Relaxed structures from a DFT study of a regular Al-O bond near the interface of amorphous Al2O3 on amorphous In3GaZn2O8

They can include metastable forms and reference structures, such as a clean host or a free molecule. Learned potentials proposed many of the starting structures, and made any amorphous part.

A reaction's end (Al52Ga10H2In30O158Zn20), relaxed in r2SCAN:
272
Lattice="11 0 0 0 11 0 0 0 26.1985" pbc="T T T"
O 0.4 10.121 0.228
In 8.308 3.484 0.338
O 7.537 9.424 0.285
In 2.519 3.719 0.62
O 5.571 7.082 0.627
Zn 6.919 0.194 0.848
Zn 3.568 0.354 0.786
O 9.278 5.162 0.995
Ga 5.725 5.187 1.077
In 3.499 7.42 1.126
O 5.938 3.142 1.178
O 1.357 7.755 1.215
In 9.404 9.131 1.153
O 3.84 5.18 1.431
In 0.127 6.04 1.482
Zn 0.029 2.465 1.64
O 9.161 2.239 1.732
O 3.27 9.685 1.737
O 3.264 2.05 1.916
Zn 1.33 9.728 2.01
O 1.026 3.998 2.331
O 9.453 7.474 2.441
O 5.847 0.083 2.46
O 0.841 0.799 2.617
O 8.844 10.543 2.608
Zn 8.469 5.712 2.684
In 5.286 2.094 2.836
O 6.546 5.583 2.759
O 4.004 7.236 3.187
Zn 4.056 5.147 3.419
Ga 2.32 1.578 3.48
Zn 8.841 2.74 3.544
In 4.31 9.521 3.534
Ga 10.315 0.1 3.578
O 0.577 6.534 3.666
O 0.206 9.432 3.682
O 7.127 1.975 3.961
O 9.423 4.515 4.038
O 3.649 0.493 4.246
O 4.657 3.513 4.247
Ga 10.168 7.717 4.173
In 7.258 10.713 4.179
Zn 2.345 7.143 4.294
O 6.126 8.955 4.295
In 0.61 4.477 4.398
In 6.356 6.877 4.52
O 9.987 1.519 4.655
O 1.738 2.601 4.896
O 2.631 5.309 4.859
O 8.476 7.142 4.995
O 2.962 8.805 5.115
Zn 1.142 9.39 5.444
O 8.834 10.168 5.578
In 6.302 2.89 5.659
O 6.79 4.986 5.685
O 10.781 8.043 5.988
Zn 4.329 0.547 6.052
O 6.406 0.557 6.064
In 8.895 5.032 6.062
In 3.147 3.87 6.172
O 5.155 6.935 6.261
O 0.027 4.873 6.412
In 9.036 1.05 6.502
Zn 1.128 1.564 6.466
O 4.519 2.391 6.687
O 8.104 2.99 6.827
In 8.793 8.418 6.827
O 1.233 10.668 6.836
In 3.944 8.359 7.008
Zn 5.824 5.48 7.324
Zn 0.25 6.559 7.389
O 10.588 1.809 7.545
O 9.107 6.448 7.646
O 4.318 10.354 7.612
O 2.059 2.849 7.688
O 1.916 7.975 7.684
O 7.126 8.826 8.007
O 4.114 4.728 8.098
In 6.385 10.833 8.1
Ga 0.909 9.536 8.221
O 8.299 0.607 8.477
In 3.887 2.57 8.751
In 7.738 2.789 8.926
O 10.155 9.245 8.862
O 5.864 1.784 9.047
In 0.291 3.04 8.967
O 6.747 4.834 8.979
O 4.409 8.032 9.177
Zn 8.565 5.626 9.288
O 0.414 6.69 9.479
Zn 2.41 7.509 9.524
O 9.433 3.9 9.723
O 3.174 1.024 9.91
In 6.547 8.143 9.883
O 1.749 9.637 9.886
In 3.886 10.088 9.861
In 4.771 5.236 10.034
In 9.28 0.051 10.222
O 1.734 3.793 10.271
Ga 10.236 7.981 10.338
O 6.007 10.158 10.305
O 10.789 1.44 10.444
O 8.487 7.225 10.46
Zn 1.451 0.501 10.633
O 7.927 1.748 10.945
O 4.42 3.34 10.86
Zn 5.885 1.811 11.011
O 3.073 6.385 10.978
In 1.095 5.552 11.226
O 5.943 6.502 11.193
O 9.905 9.467 11.588
Ga 2.75 2.992 11.656
In 9.338 2.982 11.848
H 0.01 7.118 11.777
O 3.683 9.476 12.001
Zn 7.815 6.492 12.203
O 2.015 1.421 12.296
In 4.431 7.461 12.325
O 10.857 4.3 12.366
Zn 5.574 10.299 12.505
O 7.97 4.58 12.642
O 5.244 1.146 12.654
O 6.242 8.533 12.758
O 2.39 4.295 12.953
O 9.958 1.444 13.298
Ga 9.977 8.833 13.357
Ga 0.77 1.333 13.618
O 8.681 7.503 13.667
In 2.461 9.385 13.69
H 9.385 4.894 13.776
Al 0.671 4.305 13.93
O 0.649 8.221 13.929
O 5.372 3.738 14.036
Al 7.087 4.161 14.102
O 3.423 7.51 14.077
Ga 5.795 1.837 14.232
Zn 3.648 4.536 14.385
O 7.56 2.481 14.488
O 9.861 4.867 14.634
In 7.148 8.685 14.623
O 1.305 10.878 14.571
O 0.96 2.78 14.713
O 6.391 10.657 14.671
O 9.411 9.915 14.815
O 1.38 5.499 14.968
In 9.037 1.116 15.196
O 7.228 5.555 15.245
Al 0.807 7.118 15.315
O 3.14 9.452 15.734
Al 8.975 5.959 15.761
O 4.034 5.805 15.926
Al 3.705 7.693 15.937
O 5.662 7.692 15.931
O 5.173 1.573 15.989
O 10.181 7.278 16.026
O 2.956 3.542 16.279
Al 1.834 10.523 16.303
Al 6.132 0.105 16.353
Al 5.765 5.858 16.381
Al 9.737 9.005 16.364
Al 1.172 2.636 16.48
O 10.319 2.069 16.635
Al 2.279 5.248 16.615
O 2.006 7.155 16.592
O 8.032 8.585 16.648
O 7.818 0.426 16.832
O 1.995 1.151 16.925
Al 4.476 2.904 16.979
O 0.285 9.738 16.973
O 0.572 4.214 17.198
O 5.73 4.177 17.182
O 8.857 5.036 17.272
O 5.494 9.87 17.413
Al 9.78 3.521 17.512
Al 6.508 8.281 17.515
O 8.017 2.849 17.936
O 6.676 6.398 17.925
O 4.018 7.778 17.938
Al 7.28 4.446 18.062
O 2.588 10.258 18.24
Al 7.908 1.199 18.418
O 2.532 5.289 18.404
Al 4.107 9.443 18.406
O 4.176 2.053 18.481
Al 0.829 9.614 18.717
Al 2.514 1.137 18.759
Al 2.708 6.973 18.844
O 1.401 2.542 18.942
Al 1.122 4.361 19.084
O 6.45 0.574 19.219
O 1.337 8.005 19.22
O 10.123 3.461 19.307
O 6.81 8.535 19.271
O 10.146 9.074 19.31
O 9.322 0.853 19.429
O 0.013 5.72 19.495
O 0.775 0.184 19.642
Al 10.868 1.841 19.652
Al 7.221 6.797 19.684
O 7.51 4.77 19.837
Al 10.677 7.421 19.948
Al 5.053 1.542 19.972
Al 9.427 5.03 20.083
O 8.923 6.808 20.081
O 4.53 9.391 20.187
Al 6.377 9.977 20.349
Al 9.482 10.322 20.324
O 3.363 0.869 20.425
O 3.427 6.788 20.491
O 5.908 2.85 20.942
O 1.831 4.313 20.906
O 5.925 6.395 20.859
O 7.97 10.185 21.13
Al 6.098 4.656 21.307
Al 4.803 7.764 21.273
O 0.401 1.892 21.381
Al 0.931 0.177 21.546
O 5.561 0.375 21.452
Al 3.783 10.484 21.537
Al 2.946 5.511 21.595
O 2.075 9.829 21.61
O 0.152 7.409 21.668
O 9.771 4.666 21.783
O 10.401 10.37 21.809
O 6.158 8.761 21.98
Al 1.39 3.1 22.112
O 4.354 4.571 22.18
Al 6.426 1.723 22.28
Al 1.708 8.146 22.423
Al 0.17 5.757 22.607
O 3.638 8.253 22.595
O 8.123 2.132 22.721
Al 7.562 9.476 22.695
O 7.155 4.773 22.821
O 1.948 6.312 22.803
Al 8.711 3.861 22.944
O 2.788 2.386 22.983
O 0.714 4.067 23.358
O 3.956 10.884 23.36
O 1.003 0.405 23.501
Al 4.127 3.418 23.521
O 8.99 8.829 23.519
Al 10.457 9.95 23.505
O 5.571 2.383 23.695
O 7.035 10.945 23.681
Al 2.641 0.877 23.922
O 0.759 8.777 23.91
O 10.154 5.947 24.04
O 5.011 6.361 24.092
Al 4.125 7.818 24.223
Al 8.343 1.187 24.261
Al 6.558 5.684 24.255
Al 5.377 10.707 24.407
Al 9.299 7.352 24.527
O 9.796 0.265 24.614
O 9.286 3.496 24.584
O 5.372 9.003 24.84
Al 10.973 4.1 24.946
O 7.58 7.028 24.866
O 3.989 3.384 25.297
Al 0.489 0.7 25.394
O 2.815 8.007 25.376
O 2.316 0.779 25.605
Al 5.657 2.567 25.619
O 6.571 4.52 25.588
O 7.431 1.729 25.677
Al 1.026 8.431 25.684
O 5.159 0.722 25.849
Al 6.551 8.132 25.849
O 0.356 2.449 25.861
O 10.25 7.851 25.909
O 1.053 5.031 26.017

A reaction's end (Al52Ga10H2In30O158Zn20), relaxed in HSE06:
272
Lattice="11 0 0 0 11 0 0 0 26.1985" pbc="T T T"
O 7.54 9.467 0.246
O 0.332 10.061 0.205
In 8.245 3.522 0.399
O 5.533 7.183 0.61
In 2.584 3.753 0.659
Zn 6.931 0.227 0.804
Zn 3.6 0.341 0.772
O 9.247 5.167 1.025
Ga 5.744 5.301 1.046
O 5.996 3.194 1.139
In 3.466 7.465 1.095
O 1.315 7.71 1.136
In 9.384 9.092 1.082
O 3.873 5.223 1.415
In 0.104 6.009 1.419
Zn 0.061 2.413 1.615
O 9.189 2.258 1.71
O 3.273 9.673 1.743
O 3.304 2.037 1.916
Zn 1.336 9.714 1.95
O 1.055 3.973 2.272
O 5.862 0.13 2.43
O 9.468 7.487 2.401
O 0.872 0.793 2.572
O 8.863 10.501 2.576
Zn 8.474 5.724 2.726
In 5.363 2.128 2.776
O 6.535 5.67 2.751
O 3.921 7.265 3.147
Zn 4.136 5.176 3.421
Ga 10.333 0.085 3.502
Ga 2.354 1.54 3.475
Zn 8.883 2.71 3.542
O 0.581 6.499 3.607
O 0.254 9.438 3.63
In 4.268 9.445 3.575
O 7.169 1.962 3.95
O 9.449 4.494 4.024
Ga 10.21 7.729 4.109
O 4.744 3.509 4.178
O 6.142 8.932 4.192
In 7.263 10.701 4.156
O 3.534 0.351 4.282
In 0.659 4.434 4.312
Zn 2.326 7.1 4.295
O 10.046 1.477 4.614
In 6.438 6.906 4.583
O 2.678 5.267 4.837
O 1.779 2.581 4.883
O 8.546 7.141 4.994
O 2.946 8.706 5.218
Zn 1.185 9.486 5.383
In 6.318 2.889 5.616
O 8.824 10.175 5.59
O 6.865 5.001 5.683
O 10.838 8.099 5.887
Zn 4.329 0.519 6.04
O 6.347 0.496 5.986
In 8.969 4.979 6.059
In 3.12 3.887 6.228
O 0.118 4.862 6.284
O 5.169 6.943 6.263
In 9.164 1.048 6.484
Zn 1.164 1.597 6.522
O 4.526 2.401 6.61
O 8.118 2.948 6.752
In 8.883 8.407 6.828
O 1.153 10.663 6.862
Zn 0.378 6.579 7.065
In 3.896 8.268 7.107
Zn 5.858 5.473 7.31
O 10.6 2.05 7.49
O 9.348 6.416 7.636
O 4.314 10.299 7.599
O 2.134 2.816 7.751
O 1.798 7.773 7.834
O 7.172 8.748 7.949
In 6.444 10.765 7.992
O 4.174 4.713 8.085
Ga 0.938 9.469 8.214
O 8.37 0.551 8.393
In 4.013 2.535 8.702
O 10.19 9.141 8.785
O 5.966 1.714 8.922
In 7.793 2.771 8.852
O 6.827 4.821 8.919
In 0.373 2.993 9.117
O 4.368 8.029 9.208
Zn 8.637 5.595 9.251
O 9.441 3.84 9.724
Zn 2.299 7.496 9.779
In 6.553 8.149 9.844
O 1.841 9.649 9.817
In 3.965 10.101 9.849
O 3.295 1.067 10.002
In 4.832 5.198 10.051
In 9.279 0.069 10.176
O 6.072 10.171 10.164
O 10.89 1.288 10.328
Ga 10.16 8.039 10.328
O 1.826 3.739 10.381
O 8.486 7.216 10.388
O 0.556 6.896 10.548
Zn 1.536 0.421 10.672
O 4.624 3.255 10.712
Zn 5.966 1.645 10.927
O 7.978 1.665 10.882
O 3.212 6.303 11.043
O 5.989 6.536 11.128
O 9.849 9.504 11.512
Ga 2.992 2.767 11.562
In 1.44 5.299 11.825
In 9.204 2.956 11.897
O 3.686 9.537 12.009
H 9.971 5.829 12.118
Zn 7.791 6.441 12.154
O 2.096 1.318 12.317
In 4.445 7.491 12.285
O 10.896 3.903 12.431
H 10.008 6.437 12.545
O 7.919 4.543 12.595
O 5.334 1.231 12.692
O 6.162 8.561 12.746
O 2.907 4.099 12.837
Zn 5.47 10.346 12.807
O 10.013 1.395 13.317
Ga 9.883 9.005 13.311
O 8.612 7.659 13.517
Ga 0.834 1.448 13.604
O 0.583 8.377 13.728
In 2.429 9.442 13.659
O 0.901 5.659 13.993
O 3.374 7.525 14.007
Ga 5.896 2.032 14.222
Al 10.975 4.203 14.152
O 5.668 3.877 14.256
Al 7.504 4.213 14.277
Zn 3.835 4.463 14.383
O 7.703 2.417 14.461
In 7.073 8.546 14.617
O 1.331 10.954 14.572
O 6.331 10.495 14.694
O 0.939 2.872 14.761
O 9.42 9.959 14.842
Al 0.734 7.08 14.935
O 9.444 4.508 14.988
In 9.137 1.092 15.227
O 7.266 5.687 15.362
O 3.042 9.375 15.727
O 10.182 7.252 15.838
O 5.24 1.585 15.949
O 4.035 5.768 15.911
Al 8.962 5.953 15.935
Al 3.614 7.627 15.856
O 5.603 7.679 15.96
O 1.897 6.872 16.213
Al 6.138 0.08 16.321
O 3 3.53 16.301
Al 9.753 8.96 16.303
Al 1.807 10.525 16.272
Al 5.755 5.855 16.4
Al 1.216 2.644 16.523
O 8.062 8.495 16.63
O 10.373 2.075 16.699
Al 2.364 5.195 16.708
O 7.819 0.424 16.803
O 2.039 1.141 16.895
O 0.275 9.715 16.944
Al 4.532 2.879 16.973
O 0.636 4.319 17.051
O 5.725 4.191 17.239
Al 9.772 3.584 17.419
O 5.484 9.85 17.404
O 8.885 5.163 17.518
Al 6.527 8.28 17.5
O 8.034 2.902 17.852
O 3.828 7.756 17.868
O 6.616 6.416 17.968
Al 7.259 4.476 18.116
O 2.576 10.266 18.227
Al 4.069 9.409 18.345
Al 7.904 1.246 18.359
O 4.191 2.045 18.467
O 2.527 5.317 18.46
Al 2.529 1.143 18.721
Al 0.819 9.634 18.681
O 1.415 2.588 18.814
Al 2.686 6.976 18.959
Al 1.085 4.388 19.09
O 6.452 0.63 19.17
O 10.191 3.513 19.203
O 1.308 8.016 19.174
O 6.793 8.557 19.255
O 10.139 9.114 19.288
O 9.318 0.908 19.374
O 0.019 5.775 19.457
O 0.77 0.223 19.569
Al 10.877 1.869 19.55
Al 7.191 6.828 19.698
O 7.483 4.776 19.873
Al 10.643 7.461 19.918
Al 5.058 1.573 19.977
Al 9.415 5.066 19.967
O 8.903 6.834 20.037
O 4.505 9.391 20.139
Al 6.352 10.022 20.288
Al 9.463 10.379 20.268
O 3.331 0.909 20.409
O 3.41 6.804 20.555
O 1.815 4.338 20.911
O 5.908 6.422 20.88
O 5.892 2.869 20.975
O 7.948 10.238 21.061
O 0.428 1.923 21.285
Al 6.112 4.669 21.33
Al 4.801 7.8 21.295
O 5.547 0.402 21.387
Al 0.932 0.209 21.473
Al 3.77 10.51 21.481
O 9.813 4.659 21.641
O 0.125 7.451 21.631
O 2.055 9.846 21.556
Al 2.919 5.524 21.652
O 10.386 10.432 21.747
O 6.136 8.828 21.961
Al 1.35 3.122 22.096
O 4.334 4.599 22.221
Al 6.487 1.711 22.306
Al 1.672 8.175 22.394
Al 0.083 5.778 22.529
O 3.596 8.289 22.584
Al 7.525 9.605 22.648
O 8.144 2.317 22.698
O 7.154 4.875 22.839
O 1.857 6.326 22.809
O 2.734 2.436 23.019
Al 8.797 4.125 22.99
O 0.611 4.068 23.34
O 3.955 10.936 23.29
O 0.993 0.432 23.438
Al 10.413 10.008 23.435
Al 4.119 3.415 23.522
O 8.939 8.917 23.465
O 7.002 0.104 23.56
O 5.559 2.399 23.692
O 9.777 5.905 23.764
Al 2.624 0.874 23.881
O 0.708 8.819 23.862
O 4.967 6.453 24.09
Al 6.512 5.777 24.241
Al 4.103 7.919 24.213
Al 8.524 1.522 24.26
Al 5.386 10.816 24.337
Al 9.204 7.398 24.412
O 9.805 0.329 24.564
O 9.323 3.37 24.607
O 7.511 7.133 24.835
O 5.346 9.114 24.808
Al 0.058 3.831 24.972
O 3.992 3.391 25.305
O 2.78 8.055 25.348
Al 0.51 0.595 25.355
O 2.328 0.612 25.554
O 7.441 1.795 25.648
Al 5.666 2.58 25.594
O 6.578 4.638 25.592
Al 0.978 8.411 25.623
O 5.17 0.763 25.826
O 10.218 7.786 25.791
Al 6.503 8.223 25.815
O 0.429 2.311 25.854
O 1.01 4.922 25.98

A reaction's end (Al52Ga10H2In30O158Zn20), relaxed in HSE06:
272
Lattice="11 0 0 0 11 0 0 0 26.1985" pbc="T T T"
O 0.39 10.092 0.23
In 8.31 3.495 0.34
O 7.525 9.425 0.284
In 2.558 3.732 0.649
O 5.554 7.109 0.622
Zn 6.907 0.191 0.837
Zn 3.578 0.345 0.786
O 9.271 5.153 1.031
Ga 5.737 5.221 1.071
In 3.491 7.43 1.12
In 9.378 9.1 1.143
O 5.953 3.158 1.166
O 1.345 7.714 1.187
O 3.858 5.19 1.432
In 0.121 6.01 1.464
Zn 0.047 2.445 1.636
O 9.174 2.257 1.727
O 3.264 9.674 1.748
O 3.272 2.044 1.923
Zn 1.323 9.704 2
O 1.036 3.992 2.329
O 9.464 7.472 2.437
O 5.842 0.105 2.459
O 0.849 0.796 2.622
O 8.847 10.517 2.603
Zn 8.471 5.712 2.714
In 5.314 2.108 2.811
O 6.539 5.621 2.76
O 3.972 7.237 3.174
Zn 4.068 5.139 3.427
Ga 2.33 1.568 3.49
Zn 8.85 2.713 3.547
Ga 10.317 0.087 3.552
In 4.279 9.499 3.55
O 0.575 6.518 3.655
O 0.214 9.427 3.682
O 7.129 1.965 3.97
O 9.424 4.493 4.052
O 4.675 3.488 4.223
Ga 10.181 7.711 4.162
In 7.247 10.71 4.174
O 3.607 0.446 4.268
Zn 2.34 7.115 4.297
O 6.112 8.956 4.259
In 0.613 4.476 4.389
In 6.368 6.891 4.53
O 9.979 1.476 4.653
O 1.736 2.598 4.897
O 2.645 5.281 4.87
O 8.475 7.14 4.975
O 2.945 8.776 5.133
Zn 1.136 9.395 5.458
In 6.291 2.892 5.645
O 8.786 10.168 5.599
O 6.795 4.983 5.682
O 10.759 8.05 5.981
Zn 4.341 0.547 6.052
O 6.393 0.551 6.063
In 8.897 5.005 6.062
In 3.112 3.857 6.206
O 5.177 6.953 6.263
O 0.028 4.903 6.379
In 9.031 1.046 6.501
Zn 1.103 1.575 6.479
O 4.513 2.401 6.679
O 8.069 2.976 6.825
In 8.771 8.399 6.795
O 1.162 10.674 6.854
In 3.927 8.338 7.01
Zn 5.821 5.47 7.318
Zn 0.23 6.569 7.384
O 10.543 1.933 7.49
O 9.086 6.434 7.631
O 4.338 10.324 7.603
O 2.064 2.822 7.724
O 1.899 7.968 7.684
O 7.143 8.825 8.007
O 4.114 4.714 8.098
In 6.4 10.822 8.085
Ga 0.896 9.524 8.232
O 8.306 0.603 8.481
In 3.909 2.546 8.748
In 7.747 2.777 8.922
O 10.15 9.259 8.88
In 0.285 3 9.009
O 6.734 4.827 8.985
O 5.882 1.772 9.053
O 4.399 8.008 9.156
Zn 8.558 5.609 9.284
O 0.382 6.715 9.501
Zn 2.381 7.518 9.541
O 9.422 3.878 9.742
In 6.53 8.111 9.845
In 3.898 10.059 9.831
O 3.217 0.99 9.894
O 1.772 9.617 9.873
In 4.75 5.236 10.028
In 9.291 0.046 10.221
O 1.693 3.821 10.287
Ga 10.196 7.987 10.329
O 6.001 10.108 10.296
O 10.834 1.371 10.392
O 8.463 7.211 10.461
Zn 1.508 0.481 10.645
O 4.393 3.344 10.843
O 7.954 1.741 10.947
Zn 5.887 1.823 11.015
O 3.057 6.376 10.977
In 1.059 5.569 11.245
O 5.908 6.516 11.178
O 9.892 9.445 11.593
Ga 2.726 3.035 11.658
H 0.008 7.075 11.825
In 9.3 2.999 11.892
O 3.66 9.461 11.998
Zn 7.782 6.513 12.223
O 2.02 1.454 12.287
In 4.405 7.457 12.323
O 10.854 4.27 12.384
Zn 5.564 10.271 12.445
O 5.302 1.121 12.658
O 7.952 4.59 12.668
O 6.203 8.513 12.804
O 2.39 4.31 12.973
O 9.979 1.458 13.309
Ga 9.972 8.833 13.372
Ga 0.791 1.348 13.622
O 8.655 7.531 13.683
In 2.467 9.371 13.71
H 9.382 4.908 13.787
Al 0.675 4.307 13.943
O 0.646 8.23 13.944
O 5.382 3.696 14.057
Al 7.084 4.148 14.13
O 3.425 7.512 14.085
Ga 5.835 1.788 14.252
Zn 3.656 4.48 14.418
O 7.586 2.473 14.491
O 9.859 4.886 14.639
In 7.124 8.702 14.642
O 1.342 10.89 14.563
O 0.975 2.786 14.727
O 6.42 10.682 14.712
O 9.429 9.932 14.823
O 1.373 5.502 14.983
In 9.058 1.121 15.207
O 7.226 5.546 15.264
Al 0.805 7.121 15.326
O 3.14 9.445 15.746
Al 8.972 5.966 15.769
O 4.038 5.804 15.932
Al 3.704 7.685 15.944
O 5.664 7.691 15.946
O 5.203 1.576 16.017
O 10.175 7.288 16.029
O 2.972 3.543 16.287
Al 1.842 10.527 16.305
Al 6.163 0.116 16.396
Al 5.765 5.861 16.397
Al 9.738 9.014 16.363
Al 1.178 2.638 16.495
O 10.325 2.082 16.635
Al 2.282 5.252 16.622
O 2.007 7.152 16.597
O 8.03 8.6 16.646
O 7.85 0.439 16.853
O 2.002 1.153 16.928
Al 4.492 2.907 16.992
O 0.293 9.742 16.97
O 0.585 4.217 17.203
O 5.738 4.185 17.2
O 8.87 5.044 17.279
O 5.506 9.867 17.425
Al 9.792 3.53 17.518
Al 6.514 8.279 17.523
O 8.032 2.866 17.947
O 6.687 6.402 17.931
O 4.017 7.778 17.942
Al 7.292 4.46 18.067
O 2.595 10.265 18.24
Al 7.925 1.22 18.431
O 2.534 5.293 18.409
Al 4.109 9.442 18.401
O 4.181 2.061 18.491
Al 0.835 9.618 18.712
Al 2.525 1.141 18.759
Al 2.709 6.974 18.848
O 1.409 2.544 18.937
Al 1.124 4.363 19.087
O 6.457 0.592 19.21
O 1.343 8.011 19.216
O 10.143 3.469 19.305
O 6.808 8.53 19.277
O 10.154 9.081 19.302
O 9.337 0.866 19.435
O 0.021 5.726 19.492
O 0.781 0.186 19.64
Al 10.883 1.847 19.653
Al 7.227 6.795 19.692
O 7.516 4.785 19.841
Al 10.684 7.427 19.941
Al 5.063 1.552 19.979
Al 9.436 5.038 20.075
O 8.933 6.812 20.071
O 4.533 9.402 20.182
Al 6.378 9.986 20.339
Al 9.494 10.329 20.314
O 3.371 0.877 20.424
O 3.434 6.789 20.493
O 1.842 4.316 20.909
O 5.934 6.403 20.874
O 5.912 2.865 20.953
O 7.975 10.194 21.108
Al 6.105 4.665 21.326
Al 4.807 7.774 21.271
O 5.574 0.394 21.441
O 0.423 1.891 21.377
Al 0.939 0.176 21.539
Al 3.791 10.494 21.526
Al 2.946 5.519 21.603
O 2.085 9.834 21.611
O 0.161 7.42 21.655
O 9.786 4.654 21.761
O 10.406 10.377 21.799
O 6.153 8.79 21.972
Al 1.394 3.108 22.11
O 4.354 4.581 22.199
Al 6.443 1.737 22.287
Al 1.705 8.147 22.416
Al 0.151 5.766 22.602
O 3.634 8.247 22.591
O 8.13 2.175 22.733
Al 7.556 9.511 22.677
O 7.164 4.795 22.837
O 1.932 6.312 22.803
O 2.781 2.399 23.002
Al 8.739 3.915 22.971
O 3.966 10.901 23.338
O 0.699 4.065 23.357
O 1.006 0.401 23.493
Al 4.129 3.419 23.53
O 8.973 8.857 23.501
Al 10.449 9.951 23.488
O 5.572 2.389 23.7
O 7.04 10.982 23.661
Al 2.642 0.871 23.911
O 0.748 8.778 23.901
O 10.052 5.966 23.954
O 5.009 6.383 24.106
Al 4.119 7.837 24.222
Al 8.365 1.224 24.258
Al 6.555 5.71 24.26
Al 5.384 10.736 24.386
Al 9.271 7.377 24.496
O 9.8 0.263 24.6
O 9.314 3.47 24.602
O 5.362 9.033 24.827
O 7.561 7.062 24.859
Al 0.026 3.957 24.961
O 3.997 3.383 25.306
Al 0.504 0.643 25.382
O 2.809 8.013 25.374
O 2.327 0.714 25.589
Al 5.666 2.567 25.616
O 6.588 4.557 25.601
O 7.438 1.746 25.672
Al 1.01 8.418 25.672
O 5.168 0.728 25.842
Al 6.529 8.152 25.835
O 0.377 2.374 25.86
O 10.231 7.849 25.881
O 1.04 4.958 26.017
